Relaxed crystal structures

Sr2RhNbO6 (P21/c), relaxed in r2SCAN:
{"group": "P2_1/n", "cell": {"a": 5.632, "b": 5.599, "c": 7.928, "beta": 89.99}, "sites": [["Sr", "4e", 0.5023, 0.5135, 0.2508], ["Rh", "2c", 0, 0.5, 0], ["Nb", "2b", 0.5, 0, 0], ["O", "4e", 0.2337, 0.2272, 0.9749], ["O", "4e", 0.2735, 0.7326, 0.9746], ["O", "4e", 0.4512, 0.9961, 0.2468]]}

Ag2TaNbO6 (P21/c), relaxed in r2SCAN:
{"group": "P2_1/n", "cell": {"a": 5.523, "b": 5.579, "c": 7.861, "beta": 90.01}, "sites": [["Ag", "4e", 0.5013, 0.5084, 0.2499], ["Ta", "2c", 0, 0.5, 0], ["Nb", "2b", 0.5, 0, 0], ["O", "4e", 0.2178, 0.219, 0.9712], ["O", "4e", 0.2818, 0.7187, 0.9713], ["O", "4e", 0.4429, 0.9912, 0.2502]]}

Ag2NbSbO6 (Imma), relaxed in r2SCAN:
{"group": "Imma", "cell": {"a": 7.319, "b": 7.321, "c": 10.388}, "sites": [["Sb", "4a", 0, 0, 0], ["Nb", "4c", 0.25, 0.25, 0.25], ["Ag", "4b", 0, 0, 0.5], ["Ag", "4d", 0.25, 0.25, 0.75], ["O", "4e", 0, 0.25, 0.9223], ["O", "4e", 0, 0.25, 0.3134], ["O", "16j", 0.1965, 0.0556, 0.1229]]}

Sr2AgNbO6 (P21/c), relaxed in r2SCAN:
{"group": "P2_1/n", "cell": {"a": 5.827, "b": 5.883, "c": 7.819, "beta": 90.32}, "sites": [["Sr", "4e", 0.5066, 0.5391, 0.2504], ["Ag", "2c", 0, 0.5, 0], ["Nb", "2b", 0.5, 0, 0], ["O", "4e", 0.2315, 0.198, 0.9615], ["O", "4e", 0.3055, 0.7326, 0.9574], ["O", "4e", 0.4208, 0.9761, 0.2488]]}

Sr2AuNbO6 (P21/c), relaxed in r2SCAN:
{"group": "P2_1/n", "cell": {"a": 5.876, "b": 5.954, "c": 7.764, "beta": 90.35}, "sites": [["Sr", "4e", 0.5072, 0.5428, 0.2505], ["Au", "2c", 0, 0.5, 0], ["Nb", "2b", 0.5, 0, 0], ["O", "4e", 0.2268, 0.1947, 0.9611], ["O", "4e", 0.3168, 0.736, 0.9512], ["O", "4e", 0.4167, 0.9685, 0.2509]]}

Sr2IrNbO6 (P21/c), relaxed in r2SCAN:
{"group": "P2_1/n", "cell": {"a": 5.652, "b": 5.61, "c": 7.953, "beta": 90.01}, "sites": [["Sr", "4e", 0.5023, 0.5152, 0.2509], ["Ir", "2c", 0, 0.5, 0], ["Nb", "2b", 0.5, 0, 0], ["O", "4e", 0.2326, 0.225, 0.9742], ["O", "4e", 0.2762, 0.7309, 0.9739], ["O", "4e", 0.4498, 0.9958, 0.2462]]}

Sr2RhNbO6 (P21/m), relaxed in r2SCAN:
{"group": "P2_1/m", "cell": {"a": 5.594, "b": 7.996, "c": 5.615, "beta": 90.39}, "sites": [["Sr", "2e", 0.0009, 0.25, 0.4956], ["Sr", "2e", 0.5066, 0.25, 0.9973], ["Rh", "2a", 0, 0, 0], ["Nb", "2d", 0.5, 0, 0.5], ["O", "2e", 0.5256, 0.25, 0.5406], ["O", "2e", 0.9484, 0.25, 0.9306], ["O", "4f", 0.2469, 0.5075, 0.7377], ["O", "4f", 0.2621, 0.0361, 0.2474]]}

Sr2IrNbO6 (P21/m), relaxed in r2SCAN:
{"group": "P2_1/m", "cell": {"a": 5.602, "b": 8.011, "c": 5.638, "beta": 90.26}, "sites": [["Sr", "2e", 0.001, 0.25, 0.4924], ["Sr", "2e", 0.5067, 0.25, 0.9956], ["Ir", "2a", 0, 0, 0], ["Nb", "2d", 0.5, 0, 0.5], ["O", "2e", 0.5224, 0.25, 0.5412], ["O", "2e", 0.9455, 0.25, 0.9217], ["O", "4f", 0.2453, 0.5091, 0.736], ["O", "4f", 0.2637, 0.0352, 0.246]]}

Sr2IrNbO6 (R32), relaxed in r2SCAN:
{"group": "R32", "cell": {"a": 5.661, "c": 27.476}, "sites": [["Sr", "3a", 0, 0, 0], ["Sr", "3b", 0, 0, 0.5], ["Sr", "6c", 0, 0, 0.2595], ["Nb", "6c", 0, 0, 0.1234], ["Ir", "6c", 0, 0, 0.3759], ["O", "9d", 0.5772, 0, 0], ["O", "9e", 0.5418, 0, 0.5], ["O", "18f", 0.4596, 0.004, 0.2482]]}

Ca2RhNbO6 (P21/c), relaxed in r2SCAN:
{"group": "P2_1/c", "cell": {"a": 7.744, "b": 5.391, "c": 5.647, "beta": 88.23}, "sites": [["Ca", "4e", 0.2198, 0.9861, 0.065], ["Rh", "2c", 0, 0, 0.5], ["Nb", "2d", 0.5, 0, 0.5], ["O", "4e", 0.257, 0.0828, 0.483], ["O", "4e", 0.0506, 0.6892, 0.3026], ["O", "4e", 0.4551, 0.6977, 0.3007]]}

Ca2RhNbO6 (P21/c), relaxed in r2SCAN:
{"group": "P2_1/n", "cell": {"a": 5.42, "b": 5.577, "c": 7.743, "beta": 89.42}, "sites": [["Ca", "4e", 0.5133, 0.5532, 0.2523], ["Rh", "2c", 0, 0.5, 0], ["Nb", "2b", 0.5, 0, 0], ["O", "4e", 0.2047, 0.1998, 0.9551], ["O", "4e", 0.3021, 0.7091, 0.9507], ["O", "4e", 0.4078, 0.9727, 0.247]]}

Ca2RhNbO6 (P21/m), relaxed in r2SCAN:
{"group": "P2_1/m", "cell": {"a": 5.587, "b": 7.779, "c": 5.402, "beta": 90.21}, "sites": [["Ca", "2e", 0.0455, 0.25, 0.5215], ["Ca", "2e", 0.5667, 0.25, 0.9919], ["Rh", "2a", 0, 0, 0], ["Nb", "2d", 0.5, 0, 0.5], ["O", "2e", 0.4704, 0.25, 0.4109], ["O", "2e", 0.96, 0.25, 0.1158], ["O", "4f", 0.6999, 0.9537, 0.2075], ["O", "4f", 0.2133, 0.9521, 0.3003]]}
